Relaxed surfaces of InSbTa6 (Pm-3)

Miller indices refer to the conventional cell with roughly a = 5.2 Å. A slab's termination, or an adsorbate's site, needn't be the most stable one. Unless it was free, the lattice is the bulk crystal's, which may come from another functional.

A (100) slab (6 In, 6 Sb and 36 Ta atoms), relaxed in PBEsol with the first 16 atoms held:
48
Lattice="7.4303 0 0 0 7.4303 0 0 0 29.3586" pbc="T T F"
Sb 3.715 0 12.704
Ta 6.494 0.936 12.704
Ta 4.651 2.779 12.704
Sb 0 3.715 12.704
Ta 2.779 4.651 12.704
Ta 0.936 6.494 12.704
Ta 1.858 1.858 14.008
Ta 5.573 5.573 14.008
In 0 0 15.331
Ta 4.637 0.922 15.331
Ta 6.509 2.793 15.331
In 3.715 3.715 15.331
Ta 0.922 4.637 15.331
Ta 2.793 6.509 15.331
Ta 1.858 1.858 16.655
Ta 5.573 5.573 16.655
Sb 0 3.715 7.326
Sb 3.715 0 7.354
Ta 6.516 0.928 7.694
Ta 4.644 2.801 7.694
Ta 2.787 4.629 7.694
Ta 0.914 6.502 7.694
Ta 1.857 1.858 8.557
Ta 5.573 5.572 8.557
Ta 4.642 0.927 10.072
Ta 6.503 2.787 10.051
Ta 0.928 4.643 10.051
Ta 2.788 6.504 10.072
In 0 0 10.18
In 3.715 3.715 10.18
Ta 1.856 1.86 11.361
Ta 5.575 5.571 11.361
Sb 0 3.715 17.829
Sb 3.715 0 17.852
Ta 6.486 0.906 17.991
Ta 4.621 2.771 17.991
Ta 2.809 4.659 17.991
Ta 0.944 6.524 17.991
Ta 1.917 1.798 19.405
Ta 5.513 5.632 19.405
Ta 6.464 2.749 20.281
Ta 0.966 4.681 20.281
Ta 4.603 0.888 20.389
Ta 2.827 6.542 20.389
In 0 0 20.914
In 3.715 3.715 20.914
Ta 1.11 2.605 21.867
Ta 6.321 4.825 21.867

A (100) slab (6 In, 6 Sb and 36 Ta atoms), relaxed in PBEsol:
48
Lattice="5.254 0 0 0 10.5081 0 0 0 30.6621" pbc="T T F"
Sb 2.627 2.587 7.477
Ta 1.293 10.491 7.771
Ta 3.961 10.491 7.771
Ta 0 2.35 8.64
Ta 0 8.147 8.738
In 0 5.228 9.758
Ta 2.627 9.133 9.926
Ta 2.627 1.292 10.139
Ta 2.627 3.908 10.104
Ta 2.627 6.55 10.229
In 0 10.497 10.329
Ta 0 2.691 11.321
Ta 0 7.775 11.315
Ta 1.317 5.276 12.586
Ta 3.937 5.276 12.586
Sb 2.627 2.661 12.728
Sb 2.627 7.935 12.72
Ta 1.322 0.056 12.824
Ta 3.932 0.056 12.824
Ta 0 2.595 14.02
Ta 0 7.926 13.993
In 0 5.265 15.216
Ta 2.627 1.335 15.332
Ta 2.627 3.949 15.336
Ta 2.627 6.589 15.33
Ta 2.627 9.203 15.326
In 0 0.011 15.447
Ta 0 7.849 16.642
Ta 0 2.672 16.669
Ta 1.322 5.31 17.838
Ta 3.932 5.31 17.838
Sb 2.627 2.681 17.942
Sb 2.627 7.915 17.934
Ta 1.317 0.022 18.076
Ta 3.937 0.022 18.076
Ta 0 2.521 19.348
Ta 0 7.946 19.341
In 0 5.243 20.333
Ta 2.627 1.296 20.434
Ta 2.627 6.546 20.523
Ta 2.627 9.162 20.559
Ta 2.627 3.879 20.736
In 0 10.482 20.904
Ta 0 2.893 21.924
Ta 0 7.604 22.022
Ta 1.293 5.237 22.891
Ta 3.961 5.237 22.891
Sb 2.627 7.841 23.185

A (211) slab (5 In, 5 Sb and 30 Ta atoms), relaxed in PBEsol:
40
Lattice="7.4303 0 0 0 9.1003 0 0 0 24.5604" pbc="T T F"
Ta 4.825 8.612 7.721
In 7.39 2.843 7.817
Ta 2.646 4.01 7.757
Sb 0.097 7.515 7.946
Ta 2.16 0.494 8.015
Ta 5.375 4.984 8.094
Ta 3.025 6.825 8.634
Ta 4.44 2.264 8.656
Ta 6.458 0.739 9.645
Ta 0.988 5.282 9.59
Ta 1.859 2.219 10.045
Ta 5.551 6.78 10.035
Sb 3.688 4.509 10.315
In 3.739 9.07 10.305
Ta 6.475 3.805 10.595
Ta 0.966 8.377 10.656
Ta 4.694 2.234 11.74
Ta 2.745 6.777 11.719
Sb 0 1.517 12.28
Ta 1.749 3.794 12.295
In 0 6.067 12.28
Ta 5.681 8.34 12.265
Ta 2.737 0.799 12.821
Ta 4.686 5.356 12.842
Ta 6.464 3.757 13.905
Ta 0.956 8.329 13.965
Sb 3.742 7.624 14.245
In 3.692 3.064 14.255
Ta 5.572 0.814 14.516
Ta 1.879 5.354 14.525
Ta 0.972 2.294 14.916
Ta 6.443 6.852 14.97
Ta 2.99 0.77 15.904
Ta 4.406 5.309 15.927
Ta 5.27 2.539 16.545
Ta 2.055 7.15 16.467
Sb 7.333 4.619 16.614
In 0.041 0.191 16.743
Ta 2.606 3.521 16.839
Ta 4.784 8.124 16.804

A (111) slab (8 In, 8 Sb and 48 Ta atoms), relaxed in PBEsol:
64
Lattice="7.4303 0 0 0 12.8697 0 0 0 27.0337" pbc="T T F"
Sb 7.427 12.867 7.571
Ta 4.349 0.639 8.374
Ta 2.081 2.354 8.384
Ta 4.725 3.41 8.404
Ta 0.589 7.054 8.426
Ta 5.834 8.834 8.421
Ta 1.01 9.875 8.398
In 0.002 4.283 8.838
In 3.718 10.733 8.873
Ta 1.888 0.117 9.741
Ta 6.378 1.561 9.745
Ta 2.91 4.751 9.75
Ta 5.57 6.59 9.764
Ta 2.671 7.976 9.753
Ta 6.61 11.174 9.756
Sb 3.712 2.134 10.713
Sb 0.009 8.586 10.733
Ta 0.936 5.907 11.148
Ta 0.942 2.681 11.166
Ta 5.558 4.293 11.158
Ta 4.638 9.099 11.18
Ta 1.859 10.725 11.184
Ta 4.649 12.335 11.199
In 0.005 0.006 12.021
In 3.713 6.428 12.047
Ta 2.779 0.468 12.792
Ta 5.627 2.175 12.789
Ta 2.741 3.793 12.785
Ta 6.496 6.905 12.788
Ta 1.931 8.603 12.793
Ta 6.442 10.233 12.788
Sb 0.003 4.29 13.499
Sb 3.712 10.725 13.535
Ta 0.936 1.677 14.241
Ta 4.703 4.782 14.245
Ta 1.785 6.411 14.241
Ta 4.65 8.11 14.246
Ta 0.975 11.222 14.249
Ta 5.519 12.839 14.245
In 3.71 2.139 15.013
In 0.003 8.586 14.986
Ta 6.496 2.68 15.834
Ta 1.856 4.29 15.849
Ta 6.507 5.916 15.854
Ta 2.779 9.107 15.885
Ta 5.587 10.721 15.876
Ta 2.773 12.333 15.867
Sb 0.003 0.011 16.321
Sb 3.706 6.429 16.301
Ta 4.768 0.584 17.288
Ta 1.827 2.028 17.293
Ta 4.536 3.841 17.278
Ta 1.044 7.038 17.28
Ta 5.575 8.424 17.269
Ta 0.805 10.264 17.284
In 7.427 4.282 18.161
In 3.713 10.731 18.196
Ta 2.705 5.14 18.636
Ta 5.311 6.18 18.613
Ta 3.126 7.96 18.608
Ta 6.42 11.605 18.63
Ta 1.634 12.661 18.65
Ta 6.796 1.506 18.66
Sb 3.718 2.148 19.463

A (110) slab (3 In, 3 Sb and 18 Ta atoms), relaxed in PBEsol with the first 8 atoms held:
24
Lattice="5.254 0 0 0 7.4303 0 0 0 25.1238" pbc="T T F"
Sb 2.627 0 11.165
In 0 3.715 11.165
Ta 2.627 4.651 12.101
Ta 0 6.509 12.087
Ta 1.323 1.858 13.023
Ta 3.931 1.858 13.023
Ta 2.627 6.494 13.944
Ta 0 4.637 13.959
In 0 0.064 7.492
Sb 2.627 3.617 7.515
Ta 2.627 0.785 8.421
Ta 0 2.985 8.383
Ta 1.318 5.576 9.328
Ta 3.937 5.576 9.328
Ta 0 1.021 10.221
Ta 2.627 2.71 10.25
In 0 0.044 14.803
Sb 2.627 3.672 14.8
Ta 2.627 0.936 16.078
Ta 0 2.759 16.068
Ta 1.31 5.56 16.584
Ta 3.944 5.56 16.584
Ta 0 0.573 17.531
Ta 2.627 3.106 17.515

A (201) slab (10 In, 10 Sb and 60 Ta atoms), relaxed in PBEsol:
80
Lattice="5.254 0 0 0 23.4968 0 0 0 26.6484" pbc="T T F"
Sb 2.627 1.271 7.479
Ta 2.627 8.089 8.319
In 0 9.521 8.269
Ta 2.627 19.827 8.321
In 0 21.271 8.322
Ta 0 0.911 8.589
Ta 0 12.632 8.644
Ta 0 6.56 8.748
Ta 1.266 3.522 8.822
Ta 3.988 3.522 8.822
Ta 1.256 15.242 8.815
Ta 3.998 15.242 8.815
Ta 0 18.329 8.754
Ta 2.627 22.289 9.229
Ta 2.627 10.46 9.297
Sb 2.627 5.85 9.927
Sb 2.627 17.553 9.904
Ta 2.627 12.985 10.116
Ta 2.627 1.165 10.391
Ta 0 11.168 10.823
Ta 1.323 8.282 10.914
Ta 3.931 8.282 10.914
Ta 1.319 19.986 10.892
Ta 3.935 19.986 10.892
Ta 0 22.934 10.859
Ta 0 5.242 10.991
Ta 0 16.975 10.972
In 0 2.333 11.093
In 0 14.054 11.101
Ta 2.627 3.522 11.608
Ta 2.627 15.242 11.622
Sb 2.627 10.656 12.127
Sb 2.627 22.299 12.113
Ta 2.627 5.845 12.816
Ta 2.627 17.607 12.781
Ta 0 9.971 13.227
Ta 1.325 1.13 13.291
Ta 3.929 1.13 13.291
In 0 7.049 13.324
In 0 18.797 13.324
Ta 0 21.718 13.259
Ta 0 4.127 13.422
Ta 1.325 12.968 13.357
Ta 3.929 12.968 13.357
Ta 0 15.877 13.389
Ta 2.627 8.253 13.833
Ta 2.627 19.987 13.867
Sb 2.627 3.442 14.522
Sb 2.627 15.295 14.536
Ta 2.627 10.576 15.04
Ta 2.627 22.353 15.027
In 0 0.044 15.548
In 0 11.766 15.555
Ta 1.323 5.816 15.734
Ta 3.931 5.816 15.734
Ta 0 8.856 15.658
Ta 0 20.62 15.676
Ta 0 2.93 15.825
Ta 0 14.661 15.79
Ta 1.319 17.609 15.756
Ta 3.935 17.609 15.756
Ta 2.627 12.933 16.257
Ta 2.627 1.113 16.532
Sb 2.627 8.249 16.721
Sb 2.627 20.041 16.744
Ta 2.627 3.638 17.352
Ta 2.627 15.306 17.419
Ta 1.266 10.576 17.826
Ta 3.988 10.576 17.826
Ta 1.256 22.353 17.833
Ta 3.998 22.353 17.833
Ta 0 7.538 17.901
Ta 0 19.265 17.894
Ta 0 1.466 18.005
Ta 0 13.187 18.059
Ta 2.627 6.009 18.329
In 0 16.324 18.327
Ta 2.627 17.768 18.327
In 0 4.577 18.38
Sb 2.627 12.827 19.169

A (221) slab (12 In, 12 Sb and 72 Ta atoms), relaxed in PBEsol:
96
Lattice="11.7484 0 0 -4.6994 14.0981 0 0 0 25.4214" pbc="T T F"
Sb -1.126 7.434 7.498
Ta 8.123 6.053 7.706
Ta 5.864 13.161 7.733
Ta 5.795 7.486 8.148
Ta 8.176 0.444 8.16
In 2.471 4.779 8.29
In 0.178 11.843 8.266
Ta 5.737 4.705 8.419
Ta 3.468 11.809 8.401
Ta -0.415 4.571 8.509
Ta -2.677 11.585 8.534
Ta 8.092 8.608 8.92
Ta 10.429 1.6 8.955
Ta 3.327 0.34 9.193
Sb 5.84 1.892 9.199
Ta 8.348 3.848 9.208
Ta 1.112 7.454 9.209
Sb 3.541 9.004 9.196
Ta 6.053 10.932 9.185
Ta 1.122 2.374 9.699
Ta -1.201 9.433 9.665
Ta -4.028 13.324 9.961
Ta -1.73 6.207 10.061
Ta 4.244 6.181 10.09
Ta 1.938 13.214 10.11
In 7.135 6.27 10.339
In 4.829 13.33 10.349
Ta 3.501 3.089 10.535
Ta 1.186 10.156 10.553
Ta 8.258 1.747 10.926
Ta 1.125 5.374 10.863
Ta 5.921 8.82 10.919
Ta -1.183 12.439 10.867
Sb -1.155 3.534 11.084
Sb -3.487 10.602 11.071
Ta 5.864 3.903 11.349
Ta 3.544 10.983 11.357
Ta 5.254 0.729 11.831
Ta 2.909 7.798 11.814
In 2.378 0.799 11.887
Ta 11.263 0.842 11.852
In 0.021 7.847 11.867
Ta 8.898 7.889 11.853
Ta 8.236 4.607 12.31
Ta 5.905 11.66 12.322
Ta 1.262 3.335 12.65
Sb 3.517 5.099 12.699
Ta -1.091 10.372 12.652
Sb 1.182 12.131 12.723
Ta 5.79 6.859 12.769
Ta 3.438 13.896 12.772
Ta -1.205 5.571 13.099
Ta -3.537 12.624 13.112
In 7.021 2.334 13.534
Ta 9.884 2.291 13.569
Ta 4.144 2.404 13.591
Ta 7.55 9.342 13.569
Ta 1.79 9.432 13.607
In 4.678 9.384 13.555
Ta 1.156 6.248 14.064
Ta -1.165 13.328 14.072
Sb 5.854 13.696 14.338
Sb 8.186 6.628 14.351
Ta 1.141 1.385 14.495
Ta -1.222 8.411 14.502
Ta 5.882 4.792 14.554
Ta 3.574 11.857 14.558
Ta 5.898 0.044 14.886
Ta 3.514 7.075 14.868
In -0.129 3.901 15.073
In -2.436 10.961 15.083
Ta 2.762 4.017 15.311
Ta 0.456 11.05 15.332
Ta 6.429 11.024 15.36
Ta 8.727 3.907 15.46
Ta 8.277 0.758 15.723
Ta 5.9 7.798 15.757
Sb 3.558 1.241 16.222
Ta 6.072 2.793 16.229
Ta -1.353 6.299 16.237
Sb 1.158 8.227 16.225
Ta 3.587 9.777 16.213
Ta -3.649 13.383 16.213
Ta 10.718 1.533 16.466
Ta 8.355 8.622 16.501
Ta 7.376 5.646 16.888
Ta 5.114 12.66 16.912
Ta 1.231 5.422 17.02
Ta -1.037 12.526 17.002
In 2.229 12.452 17.132
In 4.522 5.388 17.155
Ta 1.222 2.689 17.261
Ta -1.096 9.745 17.273
Ta -1.164 4.07 17.688
Ta -3.424 11.178 17.715
Sb 5.825 9.797 17.924

A (210) slab (5 In, 5 Sb and 30 Ta atoms), relaxed in PBEsol with the first 16 atoms held:
40
Lattice="5.254 0 0 0 11.7484 0 0 0 26.0743" pbc="T T F"
In 0 9.399 10.983
Ta 0 2.341 11.575
Ta 2.627 4.107 12.149
Sb 2.627 1.175 12.158
Ta 1.323 7.049 12.158
Ta 3.931 7.049 12.158
Ta 2.627 9.991 12.167
Ta 0 0.009 12.741
In 0 4.699 13.333
Ta 0 9.39 13.925
Ta 1.323 2.35 14.508
Ta 3.931 2.35 14.508
Ta 2.627 5.291 14.517
Sb 2.627 8.224 14.508
Ta 2.627 11.157 14.499
Ta 0 7.058 15.091
Sb 2.627 10.364 7.247
Ta 2.627 7.433 7.573
Ta 2.627 1.382 7.676
Ta 1.353 4.763 7.716
Ta 3.901 4.763 7.716
Ta 0 9.689 8.151
In 0 2.288 8.487
Ta 0 7.12 9.059
Ta 2.627 3 9.692
Ta 1.316 0.003 9.768
Ta 3.938 0.003 9.768
Ta 2.627 8.804 9.757
Sb 2.627 5.936 9.947
Ta 0 4.704 10.362
In 0 11.736 15.531
Ta 0 4.724 16.291
Ta 2.627 6.652 16.835
Ta 1.31 9.461 16.757
Ta 3.944 9.461 16.757
Sb 2.627 3.551 16.946
Ta 2.627 0.549 17.016
Ta 0 2.14 17.254
In 0 7.13 18.022
Ta 0 11.476 18.287

A (312) slab (8 In, 8 Sb and 48 Ta atoms), relaxed in PBEsol with the first 24 atoms held:
64
Lattice="9.1003 0 0 -3.0334 11.35 0 0 0 25.7959" pbc="T T F"
Ta 3.786 2.237 11.32
Ta -0.753 10.744 11.325
Ta 8.348 0.412 11.663
Ta 6.819 6.074 11.673
Sb 1.517 8.918 11.668
In 6.067 8.918 11.668
Ta 2.281 4.249 12.016
Ta 3.786 7.092 12.011
Ta -0.753 3.447 12.729
Ta 0.753 6.291 12.724
Sb 1.517 1.621 13.072
In 6.067 1.621 13.072
Ta 5.314 4.465 13.067
Ta 3.786 10.128 13.077
Ta -0.753 8.302 13.421
Ta 0.753 11.146 13.415
Ta 5.314 7.501 14.133
Ta -2.281 10.344 14.128
Ta 3.786 2.831 14.482
Sb -1.517 5.675 14.476
In 3.033 5.675 14.476
Ta 2.281 8.519 14.471
Ta 8.348 1.006 14.825
Ta 0.753 3.849 14.819
In 2.883 8.223 7.381
Sb -1.453 7.987 7.476
Ta 3.902 5.523 7.744
Ta 0.586 6.005 7.84
Ta 2.287 11.263 7.837
Ta -0.461 3.391 8.052
Ta 5.085 2.754 8.51
Ta 6.857 5.291 8.642
In 2.787 0.872 8.655
Sb 7.756 0.753 8.859
Ta 0.756 9.464 8.927
Ta 2.303 3.839 8.955
Ta 5.327 7.442 9.192
Ta -2.333 10.072 9.185
Ta 2.248 6.665 9.826
Ta 3.8 9.518 9.948
Ta 0.776 2.117 10.313
Ta -0.714 7.734 10.283
In 0.003 4.912 10.391
Sb 4.56 4.876 10.389
Ta 5.267 0.2 10.542
Ta 6.836 3.047 10.524
Ta 5.25 0.193 15.607
Ta 6.844 3.066 15.581
In -0.016 9.663 15.687
Ta 2.232 1.1 15.802
Sb 4.577 9.712 15.854
Ta 0.73 6.845 16.032
Ta 5.261 5.153 16.153
Ta 6.954 7.786 16.366
Ta 3.744 7.11 16.831
Ta 2.387 4.472 16.902
Ta -0.876 5.027 17.11
Ta -2.191 10.598 17.234
Ta 7.037 0.789 17.344
Sb 4.543 2.55 17.357
Ta 2.197 9.338 17.423
In 0.276 2.389 17.505
Ta 0.425 11.234 17.986
Ta -0.34 8.543 18.205

A (321) slab (8 In, 8 Sb and 48 Ta atoms), relaxed in PBEsol with the first 24 atoms held:
64
Lattice="9.1003 0 0 3.0334 11.35 0 0 0 25.7852" pbc="T T F"
Ta 8.348 5.075 11.314
Ta 6.819 7.906 11.309
Ta 2.281 1.21 11.663
Ta 3.786 6.897 11.673
Sb 4.55 9.729 11.668
In 9.1 9.729 11.668
Ta 8.348 0.201 12.027
Ta 6.819 3.032 12.022
Ta 5.314 1.021 12.718
Ta 3.786 3.852 12.713
Ta 9.853 2.844 13.077
Sb 1.517 5.675 13.072
In 6.067 5.675 13.072
Ta 2.281 8.506 13.067
Ta 8.348 7.498 13.431
Ta 6.819 10.329 13.426
Ta 5.314 8.318 14.123
Ta 3.786 11.149 14.117
In 3.033 1.621 14.476
Sb 7.584 1.621 14.476
Ta 8.348 4.453 14.471
Ta 9.853 10.14 14.482
Ta 5.314 3.444 14.835
Ta 3.786 6.275 14.83
Sb 10.508 10.484 7.415
In 5.998 10.622 7.439
Ta 8.589 1.782 7.699
Ta 5.11 1.177 7.916
Ta 9.912 7.533 7.877
Ta 4.075 3.857 8.064
Ta 9.623 4.499 8.483
Ta 2.3 1.981 8.632
Sb 7.455 6.429 8.764
In 3.173 6.489 8.786
Ta 6.859 3.419 8.923
Ta 8.271 9.282 8.853
Ta 5.253 8.484 9.231
Ta 3.794 11.196 9.267
Ta 6.806 0.643 9.854
Ta 11.405 9.084 9.93
Ta 5.326 5.193 10.272
Ta 6.869 10.947 10.252
Sb 4.545 2.404 10.401
In 9.115 2.431 10.391
Ta 2.276 4.265 10.522
Ta 9.802 7.094 10.549
Ta 2.315 4.24 15.543
Ta 9.83 7.126 15.626
Sb 7.552 8.999 15.688
Ta 6.785 6.174 15.854
In 3.079 8.959 15.895
Ta 5.304 0.476 16.045
Ta 0.718 2.17 16.126
Ta 5.429 10.872 16.381
Ta 8.268 0.243 16.834
Ta 6.963 2.946 16.838
Ta 3.451 2.14 17.202
Ta 5.406 8.006 17.233
Sb 4.716 4.808 17.403
In 9.17 4.769 17.424
Ta 2.499 6.526 17.395
Ta 9.755 9.429 17.374
Ta 8.088 7.432 17.952
Ta 7.176 10.101 18.207

A (312) slab (16 In, 16 Sb and 96 Ta atoms), relaxed in PBEsol:
128
Lattice="11.7484 0 0 4.6994 17.5834 0 0 0 26.8517" pbc="T T F"
Ta 10.509 0.045 7.669
Ta 8.121 1.471 7.869
In 7.138 7.748 8.346
Ta 10.394 2.685 8.428
In 9.563 16.398 8.435
Sb 5.814 3.179 8.494
Ta 8.267 5.081 8.471
Sb 8.098 11.962 8.522
Ta 12.83 16.394 8.602
Ta 4.262 7.269 8.748
Ta 10.106 7.423 8.78
Ta 6.703 16.226 8.767
Ta 3.374 1.66 8.915
Ta 5.672 10.47 8.912
Ta 1.183 3.578 9.018
Ta 3.407 12.156 9.095
Ta 15.442 15.7 9.485
Ta 13.166 6.946 9.583
Ta 3.453 4.572 9.71
In 11.856 9.616 9.655
Ta 5.692 13.37 9.703
Ta 0.642 0.646 9.81
Sb 12.871 13.79 9.879
Ta 6.605 0.539 9.998
Sb 10.678 5.04 10.035
Ta 3.163 9.346 9.966
Ta 8.912 9.418 9.959
In 9.5 0.662 10.227
Ta 5.87 5.533 10.247
Ta 10.38 12.307 10.182
Ta 8.25 3.271 10.267
Ta 8.138 14.321 10.284
Ta 5.887 8.679 10.891
Ta 8.189 17.488 10.855
Ta 8.268 6.408 10.952
Ta 10.544 15.22 11.011
Ta 5.248 2.436 11.323
Ta 7.654 11.279 11.317
Ta 13.6 11.306 11.323
In 2.349 2.517 11.43
Ta 11.239 2.556 11.371
Sb 5.864 15.769 11.439
Sb 3.602 6.925 11.457
In 4.75 11.309 11.465
Ta 13.022 5.217 11.638
Ta 10.596 7.492 11.584
Ta 15.294 13.969 11.604
Ta 12.927 16.145 11.644
Ta 10.567 10.606 12.243
Ta 12.966 8.338 12.277
Ta 8.146 1.738 12.487
Ta 15.275 17.064 12.499
Ta 4.148 4.416 12.697
Sb 8.252 8.787 12.712
Ta 6.498 13.245 12.691
In 9.395 13.225 12.744
Ta 12.293 13.178 12.698
In 7.036 4.376 12.764
Ta 9.961 4.373 12.754
Sb 10.59 17.561 12.766
Ta 1.137 0.528 13.09
Ta 5.957 7.035 13.064
Ta 3.512 9.29 13.075
Ta 8.273 15.859 13.055
Ta 3.537 1.386 13.777
Ta 1.092 3.64 13.788
Ta 5.912 10.147 13.762
Ta 3.475 12.4 13.796
Sb 10.545 1.889 14.14
Ta 8.836 6.302 14.097
In 11.762 6.3 14.088
Sb 12.907 10.698 14.086
In 14.102 15.034 14.108
Ta 2.901 6.26 14.154
Ta 5.25 15.014 14.16
Ta 11.204 15.081 14.153
Ta 10.651 8.938 14.365
Ta 8.221 11.195 14.353
Ta 8.23 0.07 14.609
Ta 5.832 2.337 14.575
Ta 5.775 5.459 15.213
Ta 10.57 12.114 15.208
Ta 8.203 14.29 15.248
Ta 8.202 3.184 15.268
Sb 3.447 3.751 15.394
In 4.7 8.158 15.421
Sb 5.885 12.49 15.412
In 6.999 16.95 15.387
Ta 7.558 8.119 15.48
Ta 13.55 8.24 15.529
Ta 9.897 16.953 15.529
Ta 15.843 16.98 15.535
Ta 12.953 13.039 15.841
Ta 10.529 4.268 15.9
Ta 1.162 1.996 15.961
Ta 3.559 10.771 15.997
Ta 12.927 5.142 16.605
Ta 10.548 7.404 16.584
In 9.298 10.014 16.625
Ta 15.359 13.938 16.568
Ta 13.117 15.952 16.67
Sb 8.12 5.636 16.817
Ta 3.886 1.329 16.886
Ta 9.885 1.258 16.892
Ta 12.193 10.137 16.853
Ta 6.407 10.03 17.042
Sb 10.626 14.469 16.973
Ta 3.596 6.104 17.142
Ta 6.056 14.889 17.148
In 6.942 1.059 17.196
Ta 5.631 3.729 17.269
Ta 8.055 12.559 17.366
Ta 5.866 7.098 17.834
Ta 8.341 16.103 17.757
Ta 1.377 0.206 17.94
Ta 3.675 9.015 17.937
Ta 8.692 3.252 18.072
Ta 2.787 3.407 18.103
Ta 5.046 12.033 18.085
Ta 10.666 11.865 18.249
Sb 15.399 16.296 18.33
Ta 10.531 5.595 18.381
Sb 12.984 7.496 18.358
Ta 8.404 7.991 18.424
In 13.934 11.861 18.416
In 11.659 2.928 18.506
Ta 10.676 9.205 18.983
Ta 8.288 10.631 19.182
